Relaxed structures: Im-3m Nb(100) on Pn-3m SiC2N4(100)

4 cells of Nb(100) on 1 of SiC2N4(100), with [010] along [010]; the film is strained by +0.8% and +0.8% in the plane and −0.8% along its normal. The learned potential PET-MAD placed the film on the substrate, for up to three pairs of terminations. DFT then relaxed up to 6 Å on each side of the interface, with the rest of the substrate held and the rest of the film rigid, and the same atoms of each slab alone.

The interface (C12N24Nb28Si6), relaxed in r2SCAN+rVV10:
70
Lattice="6.6394 0 0 0 6.6394 0 0 0 43.2" pbc="T T F"
N 6.25 0.354 6.958
C 5.962 1.147 7.769
N 5.722 2.094 8.638
Si 4.474 2.384 9.589
N 3.151 1.415 9.819
C 2.099 1.264 10.411
N 4.364 3.817 10.447
C 5.108 4.778 10.592
N 5.747 5.762 10.776
N 1.057 1.089 10.967
Si 0.055 0.045 11.848
N 5.674 0.966 12.777
N 0.966 5.674 12.777
C 4.98 1.66 13.471
C 1.66 4.98 13.471
N 4.286 2.354 14.165
N 2.354 4.286 14.165
Si 3.32 3.32 15.131
N 2.354 2.354 16.097
N 4.286 4.286 16.097
C 1.66 1.66 16.791
C 4.98 4.98 16.791
N 0.966 0.966 17.485
N 5.674 5.674 17.485
Si 0 0 18.451
N 5.674 0.966 19.417
N 0.966 5.674 19.417
C 4.98 1.66 20.11
C 1.66 4.98 20.11
N 4.286 2.354 20.805
N 2.354 4.286 20.805
Si 3.152 3.152 21.736
N 2.065 2.087 22.418
C 1.333 1.182 22.721
N 0.572 0.283 23.011
N 4.003 3.942 22.977
C 4.57 4.808 23.568
N 5.101 5.667 24.267
Si 0.066 6.291 24.547
N 1.181 4.971 25.016
C 2.338 5.412 25.636
N 3.216 4.463 26.085
Nb 4.378 6.308 26.464
Nb 1.174 3.524 26.687
Nb 1.064 0.207 26.777
Nb 4.47 3.088 26.785
Nb 2.887 1.626 28.308
Nb 2.851 4.958 28.321
Nb 6.142 4.965 28.276
Nb 6.163 1.652 28.369
Nb 1.234 0.03 29.937
Nb 4.568 3.265 29.922
Nb 4.556 6.582 29.947
Nb 1.253 3.347 29.963
Nb 2.942 1.636 31.567
Nb 6.262 1.636 31.567
Nb 2.942 4.955 31.567
Nb 6.262 4.955 31.567
Nb 1.283 3.296 33.217
Nb 4.603 3.296 33.217
Nb 1.283 6.616 33.217
Nb 4.603 6.616 33.217
Nb 2.94 1.633 34.87
Nb 6.26 1.633 34.87
Nb 2.94 4.953 34.87
Nb 6.26 4.953 34.87
Nb 1.278 3.29 36.314
Nb 4.598 3.29 36.314
Nb 1.278 6.609 36.314
Nb 4.598 6.609 36.314

The strained slab of Im-3m Nb(100) alone (Nb28), relaxed in r2SCAN+rVV10:
28
Lattice="6.6394 0 0 0 6.6394 0 0 0 23.04" pbc="T T F"
Nb 1.224 3.274 6.808
Nb 4.544 3.274 6.808
Nb 1.224 6.594 6.808
Nb 4.544 6.594 6.808
Nb 2.885 1.617 8.221
Nb 6.204 1.617 8.221
Nb 2.885 4.936 8.221
Nb 6.204 4.936 8.221
Nb 1.226 3.278 9.872
Nb 4.546 3.278 9.872
Nb 1.226 6.598 9.872
Nb 4.546 6.598 9.872
Nb 2.887 1.619 11.517
Nb 6.207 1.619 11.517
Nb 2.887 4.939 11.517
Nb 6.207 4.939 11.517
Nb 1.228 3.28 13.167
Nb 4.548 3.28 13.167
Nb 1.228 6.6 13.167
Nb 4.548 6.6 13.167
Nb 2.886 1.617 14.82
Nb 6.206 1.617 14.82
Nb 2.886 4.937 14.82
Nb 6.206 4.937 14.82
Nb 1.224 3.273 16.264
Nb 4.543 3.273 16.264
Nb 1.224 6.593 16.264
Nb 4.543 6.593 16.264
